Relaxed structures from a DFT study of the Ga vacancy at the threading mixed (a+c) dislocation in GaN (P63mc)

They can include metastable forms and reference structures, such as a clean host or a free molecule. Learned potentials proposed many of the starting structures, and made any amorphous part.

The defect in the dipole's cell (Ga335N336, charge -3), relaxed in r2SCAN:
671
Lattice="19.2073 -19.3712 2.4399 18.9034 19.3712 -3.2153 0 0 10.3674" pbc="T T T"
N 16.954 11.988 -1.874
N 21.711 9.215 -1.77
N 20.169 11.983 -1.76
N 23.335 11.996 -1.792
N 15.475 14.831 -1.837
N 18.722 14.764 -1.673
Ga 13.675 10.166 -1.553
N 21.917 14.762 -1.643
Ga 28.046 7.452 -1.49
N 17.446 17.564 -1.476
Ga 26.454 10.162 -1.367
N 20.621 17.534 -1.449
Ga 16.893 10.118 -1.277
Ga 15.334 12.949 -1.33
Ga 24.927 7.419 -1.19
Ga 23.305 10.156 -1.175
Ga 24.937 12.915 -1.185
Ga 26.629 4.703 -1.102
Ga 18.554 7.35 -1.135
Ga 21.769 7.387 -1.076
Ga 20.118 10.132 -1.147
Ga 18.569 12.899 -1.137
Ga 21.772 12.906 -1.092
Ga 17.136 15.699 -1.026
Ga 20.347 15.672 -0.952
Ga 20.349 4.613 -0.899
Ga 23.523 4.646 -0.922
Ga 28.59 2.083 -0.793
Ga 35.288 0.981 -0.682
Ga 32.136 1.261 -0.7
Ga 25.471 1.912 -0.683
Ga 19.062 18.452 -0.742
Ga 19.154 1.823 -0.608
Ga 22.318 1.865 -0.617
Ga 30.289 -0.545 -0.534
N 32.585 4.875 -0.493
Ga 21.072 -0.926 -0.28
Ga 24.232 -0.889 -0.308
Ga 27.349 -0.8 -0.348
N 7.064 4.638 -0.286
Ga 34.11 3.803 -0.24
Ga 12.849 0.538 -0.117
N 10.338 4.572 -0.115
N 8.851 7.393 -0.062
Ga 9.874 0.84 0.029
Ga 3.545 0.919 0.033
Ga 6.718 0.912 0.032
N 31.321 -4.41 0.103
Ga 26.225 -3.63 0.051
N 10.518 10.202 0.105
Ga 29.497 -3.573 0.246
N 12.11 7.321 0.22
Ga 16.797 -3.798 0.318
Ga 5.422 3.695 0.251
Ga 8.638 3.664 0.327
N 29.504 4.855 0.278
Ga 28.017 -6.381 0.394
N 13.694 4.412 0.396
Ga 7.196 6.469 0.45
N 13.719 10.173 0.421
Ga 31.181 4.102 0.519
N 27.98 7.489 0.451
Ga 11.914 3.577 0.555
Ga 10.418 6.413 0.639
N 15.327 7.277 0.594
N 26.403 10.193 0.578
N 15.374 12.961 0.638
Ga 31.274 -6.284 0.725
N 12.199 -4.766 0.718
N 16.916 10.117 0.689
Ga 15.395 -6.59 0.819
N 26.615 4.692 0.842
N 18.569 7.328 0.83
N 24.898 7.421 0.757
N 20.117 10.133 0.811
N 23.28 10.168 0.776
N 18.572 12.912 0.824
N 24.892 12.95 0.764
N 10.636 -7.426 0.877
N 33.476 -1.672 0.937
N 17.14 4.504 0.941
Ga 29.615 6.614 0.918
N 21.766 7.375 0.879
Ga 12.076 9.207 0.868
N 21.749 12.927 0.862
N 17.129 15.722 0.936
N 23.536 4.625 1.029
Ga 13.666 6.288 1.016
N 20.32 15.701 1.006
N 28.654 2.039 1.149
N 20.374 4.582 1.061
Ga 28.021 9.277 1.07
Ga 13.688 12.063 1.068
N 7.546 -7.381 1.236
Ga 13.844 -4.072 1.178
Ga 33.105 -3.539 1.205
N 32.241 1.303 1.237
Ga 15.273 9.175 1.188
N 19.04 18.49 1.212
Ga 12.272 -6.586 1.323
N 9.221 -4.659 1.264
N 35.34 1.021 1.276
N 22.342 1.835 1.34
N 25.502 1.88 1.274
Ga 26.522 6.531 1.332
Ga 24.887 9.246 1.35
Ga 16.927 11.983 1.343
N 30.288 -0.55 1.367
N 16.02 1.631 1.368
N 19.178 1.78 1.352
Ga 16.956 6.402 1.412
Ga 18.511 9.2 1.406
Ga 23.34 11.991 1.441
Ga 15.433 14.806 1.38
Ga 10.687 -9.241 1.489
N 6.154 -4.604 1.493
Ga 28.268 3.884 1.467
Ga 23.389 6.479 1.534
Ga 21.722 9.224 1.46
Ga 20.154 11.977 1.466
Ga 18.69 14.748 1.549
N 11.203 -1.982 1.565
N 24.248 -0.922 1.647
N 27.352 -0.828 1.582
Ga 15.641 3.499 1.618
Ga 20.201 6.451 1.559
Ga 21.895 14.746 1.586
N 8.053 -1.846 1.681
N 14.774 -1.354 1.715
N 17.915 -1.056 1.734
N 21.091 -0.965 1.677
Ga 35.116 -0.856 1.693
Ga 25.174 3.74 1.7
N 34.14 3.851 1.695
Ga 9.162 -6.504 1.777
Ga 10.827 -3.822 1.846
N 4.888 -1.831 1.751
Ga 32.094 -0.578 1.818
N 12.833 0.567 1.812
Ga 18.833 3.652 1.761
Ga 22.023 3.7 1.786
Ga 17.414 17.542 1.752
Ga 20.588 17.514 1.778
N 19.883 -3.748 2.028
N 23.045 -3.712 1.96
N 26.264 -3.662 2.014
N 3.579 0.943 1.989
N 6.745 0.94 1.987
N 9.889 0.882 1.982
Ga 27.194 1.062 1.99
Ga 30.416 1.613 2.001
N 23.053 -14.727 2.107
Ga 7.761 -3.708 2.131
Ga 17.685 0.828 2.12
Ga 20.827 0.912 2.094
Ga 23.997 0.957 2.061
Ga 33.808 2.019 2.061
N 19.882 -14.723 2.155
N 24.816 -11.969 2.247
N 21.624 -6.486 2.192
N 24.821 -6.454 2.185
Ga 4.621 -3.691 2.247
N 29.552 -3.578 2.191
N 5.453 3.719 2.21
N 16.765 -14.656 2.3
N 21.616 -11.98 2.251
N 20.085 -9.245 2.343
N 23.263 -9.223 2.259
N 26.482 -9.196 2.329
N 16.776 -3.876 2.256
Ga 29.038 -1.64 2.278
Ga 14.655 0.578 2.262
N 8.67 3.697 2.29
N 18.457 -11.968 2.389
N 18.475 -6.531 2.365
N 28.062 -6.39 2.358
Ga 22.736 -1.836 2.4
Ga 25.904 -1.773 2.398
Ga 12.889 -1.415 2.413
Ga 9.703 -1.005 2.384
Ga 6.51 -0.931 2.444
N 31.072 3.68 2.357
N 7.221 6.487 2.41
Ga 19.575 -18.449 2.491
Ga 16.402 -2.031 2.539
Ga 19.571 -1.883 2.451
Ga 3.33 -0.923 2.473
N 11.946 3.593 2.513
N 16.933 -9.24 2.588
N 10.455 6.428 2.606
Ga 21.446 -15.684 2.698
N 15.331 -11.899 2.668
N 31.339 -6.297 2.707
Ga 21.507 -4.621 2.698
Ga 24.698 -4.572 2.688
Ga 11.558 1.696 2.715
Ga 2.017 1.847 2.707
Ga 5.192 1.85 2.699
Ga 8.373 1.816 2.72
Ga 32.661 4.696 2.728
Ga 18.295 -15.673 2.783
Ga 23.203 -12.908 2.838
Ga 23.242 -7.366 2.848
N 15.337 -6.545 2.758
N 29.579 6.472 2.849
N 12.114 9.193 2.841
Ga 20.034 -12.922 2.908
Ga 21.685 -10.155 2.924
Ga 24.867 -10.123 2.911
Ga 20.087 -7.412 2.943
Ga 26.45 -7.316 2.92
Ga 18.396 -4.681 2.858
Ga 27.981 -4.464 2.862
Ga 7.081 4.613 2.935
Ga 28.079 -10.11 3.041
N 13.778 -9.22 2.983
N 13.724 -3.766 2.994
N 13.733 6.296 2.994
N 27.979 9.225 3.009
N 13.725 12.054 3.041
Ga 16.899 -12.892 3.11
Ga 18.534 -10.169 3.087
Ga 10.347 4.531 3.098
N 12.172 -11.861 3.155
Ga 16.965 -7.436 3.218
Ga 29.681 -7.266 3.152
N 33.109 -3.541 3.16
Ga 8.84 7.382 3.154
N 15.309 9.165 3.161
N 12.209 -6.513 3.263
Ga 15.317 -4.714 3.322
Ga 31.34 -4.402 3.343
N 26.468 6.484 3.272
N 24.858 9.23 3.296
Ga 10.487 10.203 3.317
N 16.957 11.987 3.31
Ga 15.403 -10.138 3.405
N 10.624 -9.186 3.43
N 28.185 3.757 3.388
N 16.984 6.377 3.378
Ga 12.074 7.3 3.43
N 18.528 9.191 3.368
N 21.716 9.214 3.414
N 20.171 11.982 3.424
N 23.338 11.994 3.392
N 15.484 14.833 3.351
Ga 13.818 -12.766 3.504
N 15.549 3.522 3.545
N 20.189 6.427 3.516
N 23.352 6.449 3.484
N 18.726 14.765 3.511
N 21.918 14.761 3.541
N 35.111 -0.814 3.643
N 25.106 3.69 3.644
Ga 13.758 4.422 3.643
Ga 13.679 10.165 3.632
Ga 13.835 -7.442 3.654
N 9.099 -6.452 3.72
N 32.097 -0.559 3.74
N 18.781 3.623 3.718
N 21.968 3.659 3.739
Ga 29.905 4.649 3.707
Ga 28.098 7.403 3.696
N 20.625 17.535 3.735
N 17.456 17.568 3.71
Ga 12.256 -10.103 3.844
N 10.732 -3.732 3.782
Ga 15.298 7.29 3.804
Ga 26.469 10.145 3.817
N 30.277 1.313 3.919
Ga 16.896 10.118 3.907
Ga 15.338 12.951 3.854
Ga 12.347 -4.724 3.963
N 20.765 0.864 4.048
N 23.92 0.904 4.017
N 27.093 1 3.95
N 33.791 2.081 4.016
Ga 18.558 7.35 4.05
Ga 24.947 7.413 3.997
Ga 20.121 10.131 4.037
Ga 23.312 10.153 4.009
Ga 18.571 12.899 4.047
Ga 24.942 12.909 3.998
Ga 10.704 -7.413 4.122
N 7.696 -3.656 4.078
N 17.631 0.792 4.069
Ga 26.697 4.707 4.081
Ga 21.777 7.385 4.108
Ga 21.775 12.905 4.091
N 4.575 -3.653 4.199
N 28.89 -1.717 4.169
Ga 33.459 -1.705 4.186
N 14.62 0.555 4.196
Ga 17.099 4.557 4.155
Ga 17.138 15.701 4.157
Ga 20.349 15.672 4.232
N 12.83 -1.326 4.35
N 9.645 -0.952 4.345
Ga 20.36 4.613 4.285
Ga 23.551 4.646 4.262
N 19.614 -18.422 4.447
N 19.516 -1.934 4.406
N 22.676 -1.888 4.354
N 25.834 -1.836 4.353
N 3.292 -0.884 4.428
N 6.458 -0.885 4.401
Ga 28.631 2.096 4.412
Ga 19.065 18.453 4.443
Ga 7.575 -7.386 4.478
Ga 9.251 -4.689 4.508
N 16.398 -2.106 4.491
Ga 35.286 0.992 4.499
Ga 32.13 1.306 4.543
Ga 25.488 1.925 4.505
N 24.674 -4.608 4.648
Ga 30.324 -0.579 4.572
Ga 15.996 1.712 4.591
Ga 19.158 1.824 4.576
Ga 22.325 1.869 4.568
N 32.516 4.839 4.579
N 21.477 -15.661 4.652
N 18.326 -15.642 4.734
N 21.46 -4.658 4.651
Ga 6.147 -4.623 4.728
N 11.496 1.777 4.674
N 1.981 1.884 4.661
N 5.156 1.888 4.654
N 8.336 1.862 4.678
N 23.22 -12.891 4.794
N 23.227 -7.381 4.804
N 18.323 -4.733 4.804
N 28.008 -4.487 4.83
Ga 11.15 -2.071 4.798
Ga 27.377 -0.777 4.832
N 20.041 -12.901 4.858
N 21.679 -10.149 4.876
N 24.878 -10.119 4.869
N 20.049 -7.425 4.891
N 26.463 -7.328 4.881
Ga 8.021 -1.883 4.907
Ga 21.076 -0.924 4.904
Ga 24.238 -0.88 4.878
N 7.064 4.636 4.897
N 18.511 -10.158 5.033
N 28.105 -10.113 5.007
Ga 4.857 -1.854 4.979
Ga 14.744 -1.278 4.953
Ga 17.898 -0.995 4.956
Ga 34.008 3.829 4.96
N 16.889 -12.859 5.054
N 29.723 -7.289 5.124
Ga 12.85 0.538 5.066
N 10.338 4.57 5.069
N 8.849 7.387 5.121
Ga 18.056 -17.504 5.194
N 16.903 -7.46 5.161
Ga 23.037 -3.673 5.184
Ga 26.274 -3.616 5.225
Ga 9.874 0.84 5.213
Ga 3.545 0.92 5.217
Ga 6.718 0.912 5.215
Ga 23.08 -14.753 5.335
N 15.354 -10.146 5.346
N 15.207 -4.803 5.259
N 31.387 -4.402 5.315
Ga 19.877 -3.709 5.26
N 10.517 10.189 5.289
Ga 19.919 -14.759 5.391
N 13.744 -12.801 5.418
Ga 21.628 -6.46 5.423
Ga 24.814 -6.42 5.41
Ga 5.421 3.694 5.435
N 12.111 7.316 5.404
Ga 21.638 -11.993 5.483
Ga 24.823 -11.976 5.471
Ga 23.269 -9.213 5.487
Ga 26.474 -9.179 5.547
Ga 16.8 -3.797 5.502
Ga 8.638 3.662 5.51
Ga 16.814 -14.714 5.566
Ga 18.493 -11.995 5.629
Ga 20.108 -9.242 5.58
N 13.765 -7.467 5.593
Ga 18.497 -6.51 5.606
Ga 28.051 -6.329 5.559
Ga 29.693 -3.364 5.553
N 13.696 4.409 5.581
N 29.65 4.757 5.574
Ga 7.194 6.466 5.633
N 27.994 7.474 5.629
N 13.721 10.165 5.605
Ga 11.915 3.575 5.738
N 12.196 -10.123 5.781
Ga 16.972 -9.27 5.834
Ga 10.418 6.41 5.822
N 15.328 7.275 5.778
N 26.408 10.188 5.761
N 15.372 12.955 5.822
Ga 15.366 -11.979 5.943
Ga 31.285 -6.286 5.917
N 12.2 -4.768 5.902
N 24.905 7.416 5.943
N 16.917 10.115 5.873
N 24.893 12.948 5.947
Ga 15.398 -6.589 6.003
N 26.608 4.684 6.017
Ga 29.638 6.519 6.049
N 18.57 7.327 6.013
N 20.118 10.132 5.994
N 23.283 10.166 5.96
N 18.571 12.911 6.007
N 21.75 12.926 6.045
N 10.638 -7.431 6.061
N 33.509 -1.661 6.136
N 17.141 4.503 6.125
N 21.77 7.373 6.063
Ga 12.077 9.202 6.05
N 17.123 15.719 6.12
Ga 13.836 -9.273 6.226
N 20.376 4.58 6.244
N 23.541 4.617 6.213
Ga 13.667 6.286 6.199
Ga 28.028 9.258 6.243
Ga 13.685 12.056 6.249
N 20.319 15.7 6.189
N 30.447 -1.367 6.315
N 28.703 1.987 6.349
Ga 12.274 -11.942 6.412
N 7.552 -7.392 6.421
N 9.222 -4.662 6.448
Ga 13.845 -4.073 6.361
Ga 33.104 -3.529 6.383
Ga 15.274 9.172 6.372
N 19.034 18.489 6.397
Ga 12.273 -6.588 6.507
N 35.321 1.026 6.458
N 32.129 1.249 6.487
N 19.181 1.779 6.536
N 22.35 1.83 6.526
N 25.526 1.862 6.464
Ga 26.538 6.522 6.507
Ga 24.891 9.243 6.531
Ga 16.927 11.982 6.526
N 16.022 1.631 6.552
Ga 28.294 3.867 6.557
Ga 16.957 6.401 6.595
Ga 18.512 9.199 6.589
Ga 21.725 9.223 6.643
Ga 20.154 11.977 6.649
Ga 23.341 11.989 6.624
Ga 15.421 14.802 6.555
Ga 10.696 -9.248 6.677
N 6.156 -4.608 6.677
N 11.204 -1.983 6.749
Ga 20.203 6.45 6.742
Ga 23.395 6.473 6.713
Ga 18.687 14.747 6.731
N 24.265 -0.93 6.833
N 27.43 -0.874 6.801
Ga 15.64 3.499 6.8
Ga 21.894 14.746 6.769
N 4.889 -1.832 6.935
N 8.054 -1.848 6.864
N 14.776 -1.353 6.899
N 17.917 -1.057 6.918
N 21.097 -0.967 6.861
Ga 35.119 -0.856 6.878
Ga 18.834 3.651 6.944
Ga 25.185 3.727 6.884
N 34.047 3.852 6.9
Ga 17.406 17.538 6.933
Ga 9.164 -6.507 6.961
Ga 10.828 -3.824 7.029
Ga 32.016 -0.644 7.004
N 12.834 0.567 6.996
Ga 22.026 3.697 6.967
Ga 20.585 17.514 6.962
N 18.023 -17.461 7.149
N 23.046 -3.715 7.143
N 19.883 -3.75 7.212
N 26.269 -3.688 7.193
N 3.576 0.943 7.173
N 6.744 0.94 7.171
N 9.889 0.881 7.165
Ga 24.01 0.951 7.245
Ga 27.233 1.037 7.181
Ga 33.773 1.996 7.229
N 19.877 -14.725 7.341
N 23.051 -14.729 7.291
Ga 7.762 -3.71 7.315
Ga 17.687 0.828 7.303
Ga 20.831 0.91 7.278
Ga 30.484 2.034 7.265
N 21.612 -11.983 7.435
N 24.812 -11.976 7.43
N 23.26 -9.227 7.443
N 21.622 -6.488 7.375
N 24.817 -6.463 7.37
N 16.776 -3.875 7.439
Ga 4.623 -3.694 7.431
Ga 14.655 0.578 7.446
N 5.449 3.718 7.394
N 16.749 -14.669 7.507
N 20.081 -9.247 7.528
N 26.475 -9.214 7.509
N 18.472 -6.533 7.549
N 28.048 -6.447 7.524
N 29.562 -3.725 7.504
N 8.669 3.697 7.473
N 18.45 -11.97 7.574
Ga 19.574 -1.884 7.634
Ga 22.743 -1.839 7.583
Ga 25.921 -1.79 7.569
Ga 29.067 -1.759 7.57
Ga 12.89 -1.417 7.597
Ga 9.703 -1.006 7.568
Ga 6.511 -0.932 7.628
N 7.218 6.484 7.594
Ga 19.574 -18.448 7.674
Ga 16.404 -2.03 7.723
Ga 3.332 -0.924 7.657
N 11.946 3.592 7.696
N 16.925 -9.245 7.775
Ga 32.495 4.66 7.845
N 10.454 6.427 7.79
Ga 21.442 -15.685 7.882
N 15.302 -11.917 7.878
N 15.336 -6.544 7.942
N 31.341 -6.328 7.891
Ga 21.505 -4.622 7.881
Ga 24.691 -4.58 7.868
Ga 11.558 1.696 7.899
Ga 2.012 1.846 7.891
Ga 5.191 1.849 7.882
Ga 8.372 1.815 7.904
Ga 18.281 -15.676 7.974
Ga 23.199 -12.912 8.022
Ga 23.237 -7.371 8.032
Ga 18.395 -4.682 8.042
Ga 27.936 -4.555 8.025
N 29.51 6.557 8.008
N 12.112 9.191 8.024
Ga 20.027 -12.925 8.091
Ga 21.68 -10.158 8.108
Ga 24.861 -10.132 8.094
Ga 20.084 -7.414 8.127
Ga 26.437 -7.344 8.098
N 30.978 3.664 8.062
Ga 7.079 4.611 8.118
Ga 28.076 -10.118 8.224
N 13.774 -9.217 8.165
N 13.724 -3.764 8.176
N 13.731 6.296 8.178
N 27.96 9.254 8.188
N 13.716 12.056 8.226
Ga 16.879 -12.899 8.292
N 12.173 -11.856 8.342
Ga 18.527 -10.173 8.272
Ga 29.678 -7.283 8.332
N 33.091 -3.555 8.342
Ga 10.346 4.53 8.281
Ga 8.838 7.378 8.337
N 15.306 9.166 8.345
Ga 16.96 -7.441 8.403
N 12.209 -6.512 8.447
Ga 15.317 -4.713 8.506
Ga 31.295 -4.417 8.502
N 28.052 3.711 8.519
N 26.446 6.485 8.46
N 24.85 9.234 8.479
Ga 10.484 10.196 8.501
Ga 15.386 -10.157 8.589
N 10.627 -9.186 8.616
N 16.98 6.378 8.562
Ga 12.073 7.299 8.614
N 18.525 9.192 8.551
Ga 13.744 -12.894 8.664
N 15.545 3.522 8.728
Ga 29.619 4.774 8.718
N 20.183 6.426 8.7
N 23.339 6.448 8.666
Ga 13.833 -7.443 8.837
N 35.096 -0.819 8.832
N 25.061 3.675 8.83
Ga 13.755 4.422 8.826
N 9.099 -6.452 8.903
N 32.044 -0.601 8.932
N 18.774 3.622 8.901
N 21.95 3.654 8.921
Ga 12.256 -10.114 9.029
N 10.731 -3.731 8.966
Ga 15.296 7.29 8.988
Ga 12.347 -4.723 9.147
N 27.071 0.961 9.132
N 30.213 1.243 9.063
N 20.759 0.86 9.231
N 23.908 0.891 9.199
N 33.803 2.077 9.178
Ga 10.704 -7.414 9.304
N 7.696 -3.656 9.261
Ga 33.438 -1.731 9.343
N 17.628 0.791 9.252
Ga 17.094 4.557 9.338
N 4.575 -3.654 9.383
N 14.618 0.555 9.379
N 22.67 -1.895 9.537
N 25.824 -1.863 9.521
N 28.937 -1.812 9.499
N 12.829 -1.326 9.534
N 9.644 -0.952 9.528
N 19.605 -18.42 9.632
N 19.513 -1.937 9.589
N 3.29 -0.885 9.612
N 6.457 -0.885 9.585
Ga 7.577 -7.391 9.659
Ga 9.251 -4.689 9.691
N 16.396 -2.107 9.674
N 21.466 -15.661 9.837
N 21.45 -4.664 9.834
N 24.648 -4.623 9.829
Ga 15.994 1.712 9.774
N 1.981 1.885 9.845
N 5.156 1.888 9.838
N 18.3 -15.643 9.924
Ga 6.147 -4.624 9.911
N 11.496 1.778 9.857
N 8.336 1.863 9.861
N 20.032 -12.904 10.042
N 23.214 -12.894 9.977
N 23.217 -7.389 9.987
N 18.318 -4.736 9.988
N 27.904 -4.576 9.991
Ga 11.15 -2.07 9.982
N 21.672 -10.153 10.06
N 24.87 -10.128 10.053
N 20.043 -7.43 10.075
N 26.441 -7.354 10.064
Ga 8.02 -1.883 10.09
Ga 14.742 -1.278 10.136
Ga 17.896 -0.996 10.14
N 16.874 -12.868 10.237
N 18.504 -10.165 10.218
N 28.1 -10.119 10.191
Ga 4.856 -1.854 10.162
N 16.898 -7.466 10.346
N 29.707 -7.298 10.309
Ga 18.044 -17.506 10.38
N 15.205 -4.804 10.443
Ga 19.87 -3.712 10.444
Ga 23.022 -3.679 10.37
Ga 23.074 -14.755 10.519
N 15.341 -10.155 10.53
Ga 19.903 -14.761 10.572
N 13.707 -12.843 10.621
Ga 21.622 -6.465 10.607
Ga 24.802 -6.431 10.595
Ga 16.764 -14.725 10.724
Ga 21.631 -11.997 10.666
Ga 24.819 -11.982 10.656
Ga 23.263 -9.219 10.671
Ga 26.464 -9.195 10.734
Ga 18.481 -12.003 10.81
Ga 20.101 -9.247 10.763
N 13.762 -7.468 10.778
Ga 18.492 -6.513 10.789
N 12.19 -10.121 10.97
Ga 16.963 -9.278 11.013
Ga 15.34 -11.996 11.093
Ga 13.832 -9.274 11.41
Ga 12.243 -11.94 11.581
N 18.022 -17.462 12.334
